Relaxed surfaces of YZrNi2 (P21/m)

Miller indices refer to the conventional cell with roughly a = 5.2 Å, b = 4.3 Å, c = 7.0 Å, beta = 108.7°. A slab's termination, or an adsorbate's site, needn't be the most stable one. Unless it was free, the lattice is the bulk crystal's, which may come from another functional.

A (100) slab (12 Ni, 6 Y and 6 Zr atoms), relaxed in r2SCAN:
24
Lattice="4.277 0 0 0 7.0164 0 0 0 27.7493" pbc="T T F"
Y 1.069 2.701 7.649
Zr 1.069 6.234 7.771
Ni 3.208 0.729 8.253
Ni 3.208 4.691 8.306
Ni 1.069 4.701 9.73
Ni 1.069 0.716 9.795
Y 3.208 2.638 10.334
Zr 3.208 6.242 10.36
Zr 1.069 0.801 12.514
Y 1.069 4.399 12.539
Ni 3.208 2.318 13.136
Ni 3.208 6.338 13.103
Ni 1.069 2.328 14.646
Ni 1.069 6.348 14.613
Zr 3.208 0.849 15.235
Y 3.208 4.267 15.21
Zr 1.069 2.423 17.39
Y 1.069 6.028 17.415
Ni 3.208 0.934 17.954
Ni 3.208 3.965 18.019
Ni 1.069 3.975 19.443
Ni 1.069 0.92 19.496
Zr 3.208 2.432 19.979
Y 3.208 5.964 20.101

A (001) slab (8 Ni, 4 Y and 4 Zr atoms), relaxed in r2SCAN:
16
Lattice="4.277 0 0 0 5.1255 0 0 0 27.6148" pbc="T T F"
Y 3.208 4.877 7.815
Ni 3.208 2.311 8.941
Ni 1.069 3.829 9.246
Zr 1.069 1.262 10.04
Zr 3.208 3.885 10.905
Ni 3.208 1.377 11.665
Ni 1.069 2.779 12.152
Y 1.069 0.192 13.331
Y 3.208 2.675 14.284
Ni 3.208 0.089 15.462
Ni 1.069 1.491 15.949
Zr 1.069 4.108 16.71
Zr 3.208 1.606 17.575
Ni 3.208 4.164 18.368
Ni 1.069 0.557 18.674
Y 1.069 3.116 19.8

A (11-2) slab (16 Ni, 8 Y and 8 Zr atoms), relaxed in r2SCAN:
32
Lattice="6.6756 0 0 -0.5385 8.388 0 0 0 24.3494" pbc="T T F"
Y 2.647 3.516 7.94
Ni 0.428 5.418 7.993
Zr 5.796 7.746 8.123
Ni 4.119 0.896 8.19
Y 6.023 2.802 8.597
Ni 4.649 5.478 8.638
Zr 2.434 7.013 8.591
Ni 1.629 0.926 8.906
Ni 4.418 7.474 10.237
Ni 1.4 2.944 10.497
Zr 3.611 1.386 10.627
Y 0.004 5.591 10.589
Zr 0.268 0.682 11.139
Ni 1.964 7.52 11.099
Y 3.396 4.838 11.162
Ni 5.649 2.994 11.452
Ni 2.222 1.016 12.897
Zr 0.927 3.328 13.211
Y 3.937 7.56 13.187
Ni 5.368 4.878 13.251
Zr 4.259 2.624 13.722
Y 0.652 6.807 13.76
Ni 6.471 1.066 13.852
Ni 2.915 4.924 14.112
Ni 6.242 3.084 15.443
Ni 2.684 6.92 15.712
Y 1.848 1.208 15.752
Zr 4.898 5.385 15.758
Ni 3.751 3.114 16.159
Zr 1.537 4.652 16.227
Y 5.223 0.494 16.41
Ni 0.229 6.979 16.357
